Relaxed surfaces of BiCs2RbTe3 (P213)

Miller indices refer to the conventional cell with roughly a = 11.0 Å. A slab's termination, or an adsorbate's site, needn't be the most stable one. Unless it was free, the lattice is the bulk crystal's, which may come from another functional.

A (110) slab (8 Bi, 16 Cs, 8 Rb and 24 Te atoms), relaxed in r2SCAN+rVV10:
56
Lattice="10.992 0 0 0 15.545 0 0 0 31.2821" pbc="T T F"
Te 6.881 2.559 8.275
Cs 3.414 3.747 8.812
Te 10.78 4.573 8.993
Te 5.706 12.439 9.08
Cs 10.107 0.962 9.331
Bi 8.421 11.628 9.428
Rb 4.908 8.997 9.838
Bi 8.076 4.479 9.987
Cs 2.067 12.889 10.144
Cs 0.657 7.788 10.567
Te 8.224 9.123 10.842
Rb 6.303 0.076 10.915
Te 2.665 0.873 11.2
Te 9.439 13.402 11.487
Te 3.967 6.123 11.794
Te 8.388 2.903 12.43
Rb 0.837 3.855 12.477
Te 2.729 10.291 12.71
Cs 6.224 11.741 12.819
Cs 4.85 2.969 13.675
Cs 7.504 6.547 13.694
Rb 10.171 10.48 13.667
Bi 2.373 15.18 13.796
Bi 3.087 7.75 14.023
Te 0.363 6.914 14.386
Te 5.118 14.802 14.597
Cs 9.038 0.03 14.814
Te 1.577 1.868 15.414
Te 7.073 9.791 15.869
Cs 3.542 11.628 16.468
Te 10.614 12.401 16.685
Te 5.859 4.744 16.897
Bi 8.583 3.909 17.259
Bi 7.869 12.023 17.487
Rb 4.675 1.179 17.615
Cs 2.008 5.112 17.588
Cs 10.346 8.69 17.607
Cs 0.728 15.463 18.463
Te 8.225 1.368 18.572
Rb 6.333 7.803 18.805
Te 2.892 8.756 18.852
Te 9.462 5.536 19.488
Te 3.943 13.802 19.795
Te 8.161 10.786 20.083
Te 2.728 2.535 20.441
Rb 0.807 11.583 20.367
Cs 6.153 3.87 20.715
Cs 7.563 14.314 21.138
Bi 2.58 7.18 21.295
Rb 10.404 2.661 21.444
Bi 2.925 0.031 21.854
Cs 4.611 10.697 21.951
Te 0.21 14.765 22.202
Te 5.284 7.085 22.29
Cs 8.91 7.912 22.47
Te 1.385 9.1 23.007

A (201) slab (12 Bi, 24 Cs, 12 Rb and 36 Te atoms), relaxed in r2SCAN+rVV10 with the first 48 atoms held:
84
Lattice="10.992 0 0 0 24.5788 0 0 0 33.3963" pbc="T T F"
Rb 4.598 20.868 12.61
Te 0.344 10.419 12.818
Te 9.457 0.872 12.957
Te 10.648 16.419 13.106
Cs 3.532 15.625 13.188
Cs 4.834 6.485 13.308
Te 7.031 13.776 13.264
Te 8.133 21.19 13.39
Cs 0.662 19.959 13.9
Bi 7.937 16.387 14.103
Bi 2.442 3.276 14.377
Cs 6.158 24.283 14.581
Te 2.637 23.052 15.09
Te 1.535 5.887 15.216
Cs 10.33 13.178 15.173
Cs 9.028 4.038 15.293
Te 5.152 3.244 15.375
Te 3.961 18.791 15.524
Te 5.84 9.244 15.663
Rb 10.094 23.374 15.871
Bi 8.55 8.466 16.287
Cs 1.964 9.655 16.347
Te 2.859 13.509 16.463
Rb 6.394 12.691 16.674
Rb 0.898 16.803 16.722
Te 8.355 15.986 16.933
Cs 7.46 19.84 17.049
Bi 3.054 21.029 17.109
Rb 4.598 6.121 17.525
Te 0.344 20.25 17.733
Te 9.457 10.703 17.873
Te 10.648 1.672 18.022
Cs 3.532 0.878 18.104
Cs 4.834 16.316 18.223
Te 7.031 23.608 18.18
Te 8.133 6.442 18.306
Cs 0.662 5.212 18.816
Bi 7.937 1.64 19.019
Bi 2.442 13.107 19.293
Cs 6.158 9.535 19.496
Te 2.637 8.305 20.006
Te 1.535 15.718 20.132
Cs 10.33 23.01 20.089
Cs 9.028 13.869 20.208
Te 5.152 13.075 20.291
Te 3.961 4.044 20.439
Te 5.84 19.076 20.579
Rb 10.094 8.627 20.787
Te 6.907 4.476 8.407
Te 10.748 6.772 8.413
Cs 3.488 5.966 8.466
Cs 1.106 10.279 8.742
Bi 8.054 6.848 9.441
Cs 10.156 3.375 9.94
Te 2.597 13.319 10.331
Te 4.049 9.063 10.642
Te 5.66 23.892 10.842
Rb 10.074 13.606 11.123
Bi 8.387 23.234 11.392
Te 2.752 3.723 11.539
Cs 2.033 0.069 11.721
Rb 6.348 2.884 11.654
Rb 0.907 7.024 11.872
Te 8.428 6.109 12.238
Cs 7.466 9.945 12.255
Bi 3.066 11.275 12.251
Bi 8.562 18.219 21.145
Cs 1.97 19.549 21.141
Te 2.932 23.385 21.158
Rb 6.403 22.471 21.524
Rb 0.852 2.032 21.742
Cs 7.529 4.847 21.676
Te 8.248 1.192 21.857
Bi 2.891 6.261 22.004
Rb 4.578 15.889 22.273
Te 0.164 5.602 22.554
Te 9.545 20.432 22.754
Te 8.093 16.175 23.065
Cs 4.66 1.541 23.456
Bi 2.558 22.647 23.956
Cs 6.602 19.216 24.655
Cs 8.984 23.528 24.93
Te 1.411 0.44 24.989
Te 5.252 22.723 24.984

A (210) slab (12 Bi, 24 Cs, 12 Rb and 36 Te atoms), relaxed in r2SCAN+rVV10 with the first 54 atoms held:
84
Lattice="10.992 0 0 0 24.5788 0 0 0 34.0554" pbc="T T F"
Rb 4.598 6.121 13.106
Bi 8.55 8.74 13.522
Te 5.84 9.737 13.49
Cs 0.662 4.62 13.593
Te 8.355 24.2 13.635
Bi 2.442 20.481 13.796
Te 8.133 5.91 13.923
Rb 0.898 0.402 13.957
Te 3.961 2.711 14.191
Cs 1.964 9.655 14.284
Te 7.031 14.802 14.29
Te 5.152 19.857 14.575
Cs 4.834 23.69 14.866
Cs 9.028 20.541 14.985
Cs 3.532 16.327 15.339
Cs 10.33 13.178 15.458
Te 10.648 17.012 15.749
Cs 7.46 2.635 16.04
Te 1.535 22.066 16.034
Te 9.457 9.579 16.133
Te 2.637 6.38 16.401
Rb 6.394 11.888 16.367
Bi 7.937 16.387 16.528
Cs 6.158 7.67 16.731
Te 2.859 12.668 16.689
Te 0.344 2.552 16.834
Bi 3.054 3.55 16.802
Rb 10.094 6.169 17.218
Rb 4.598 20.868 18.022
Bi 8.55 23.487 18.438
Te 5.84 24.484 18.406
Cs 0.662 19.367 18.509
Te 8.355 14.368 18.551
Bi 2.442 10.649 18.712
Te 8.133 20.657 18.839
Rb 0.898 15.149 18.873
Te 3.961 17.458 19.107
Te 7.031 4.97 19.206
Cs 1.964 24.402 19.2
Te 5.152 10.025 19.49
Cs 4.834 13.859 19.782
Cs 9.028 10.71 19.901
Cs 3.532 6.495 20.254
Cs 10.33 3.347 20.374
Te 10.648 7.18 20.665
Te 1.535 12.235 20.95
Cs 7.46 17.382 20.956
Te 9.457 24.326 21.049
Rb 6.394 2.056 21.283
Te 2.637 21.127 21.316
Bi 7.937 6.556 21.444
Te 2.859 2.837 21.604
Cs 6.158 22.417 21.647
Bi 3.054 18.297 21.718
Rb 4.947 15.638 8.347
Cs 0.659 13.735 8.574
Bi 8.446 18.467 8.63
Te 5.701 19.238 8.56
Te 8.391 15.626 9.142
Te 4.019 12.298 9.394
Te 6.977 0.484 9.54
Cs 2.058 19.34 9.752
Cs 10.169 23.193 10.167
Cs 3.53 1.447 10.52
Te 10.879 2.186 10.9
Cs 7.397 12.413 11.239
Te 9.416 19.52 11.158
Rb 6.356 21.831 11.24
Te 2.663 16.03 11.297
Bi 8.141 1.836 11.749
Te 2.753 22.502 11.768
Te 0.281 12.245 11.92
Bi 3.03 13.203 11.897
Cs 6.184 17.479 11.868
Rb 10.175 16.014 12.3
Te 0.325 17.426 21.81
Rb 10.287 20.915 22.069
Te 8.171 4.517 23.472
Bi 2.61 0.735 23.595
Rb 0.641 5.175 23.691
Te 5.351 0.315 24.389
Cs 9.058 1.039 24.696
Cs 4.796 3.867 25.131
Te 1.48 2.255 25.732

A (310) slab (12 Bi, 24 Cs, 12 Rb and 36 Te atoms), relaxed in r2SCAN+rVV10 with the first 37 atoms held:
84
Lattice="10.992 0 0 0 34.7596 0 0 0 29.8889" pbc="T T F"
Te 10.648 1.116 12.347
Cs 4.834 7.852 12.417
Te 8.133 14.715 12.446
Bi 8.55 17.574 12.448
Te 5.84 18.566 12.558
Te 2.859 31.443 12.663
Bi 7.937 0.388 13.03
Te 1.535 6.079 13.344
Cs 1.964 18.372 13.332
Cs 7.46 11.174 14.078
Te 7.031 23.466 14.066
Bi 2.442 29.158 14.38
Te 8.355 32.862 14.747
Te 0.344 10.98 14.852
Bi 3.054 11.972 14.962
Te 2.637 14.83 14.964
Cs 10.33 21.694 14.993
Rb 4.598 4.612 15.142
Te 5.152 28.43 15.063
Te 9.457 18.035 15.152
Rb 0.898 33.59 15.176
Cs 3.532 24.828 15.32
Cs 0.662 3.057 15.412
Cs 6.158 16.061 15.474
Cs 9.028 29.05 15.566
Te 3.961 1.083 15.734
Rb 10.094 14.506 15.744
Rb 6.394 20.288 15.71
Te 10.648 25.447 15.823
Te 8.133 4.287 15.921
Bi 8.55 7.146 15.924
Cs 4.834 32.184 15.893
Te 5.84 8.138 16.033
Te 2.859 21.015 16.139
Bi 7.937 24.719 16.506
Cs 1.964 7.944 16.808
Te 1.535 30.411 16.82
Cs 0.657 23.182 8.27
Rb 4.949 25.034 8.311
Te 3.989 21.546 8.853
Bi 8.449 27.827 8.95
Te 5.699 28.563 8.969
Te 8.394 24.939 9.088
Te 2.865 7.215 9.278
Cs 2.134 28.54 10.356
Cs 7.363 21.575 10.725
Te 6.969 34.009 10.65
Bi 2.597 4.905 10.846
Cs 10.292 32.304 11.198
Te 0.229 21.159 11.344
Te 2.676 24.957 11.304
Bi 2.999 22.083 11.457
Te 9.434 28.53 11.591
Te 5.259 4.178 11.656
Rb 1.101 9.121 11.654
Rb 4.796 15.147 11.695
Cs 3.616 0.639 11.796
Cs 9.038 4.413 11.871
Cs 0.643 13.54 11.952
Rb 6.355 30.703 12.036
Cs 6.183 26.453 12.06
Te 3.919 11.588 12.254
Rb 10.162 24.931 12.274
Cs 7.635 0.772 17.135
Te 6.987 12.948 17.303
Bi 2.464 18.749 17.883
Te 8.174 22.399 18.207
Te 0.279 0.796 18.421
Bi 2.994 1.634 18.402
Te 2.807 4.552 18.378
Rb 0.619 23.096 18.545
Te 9.438 7.66 18.612
Te 5.224 18.064 18.56
Cs 10.469 11.394 18.797
Cs 3.504 14.758 18.893
Cs 6.265 5.586 18.98
Cs 9.121 18.565 19.03
Rb 10.433 4.201 19.149
Rb 6.584 10.015 19.139
Te 10.638 15.057 19.22
Bi 7.887 14.347 19.758
Cs 4.871 21.495 19.846
Te 1.476 20.006 20.222
Te 8.008 12.174 21.53
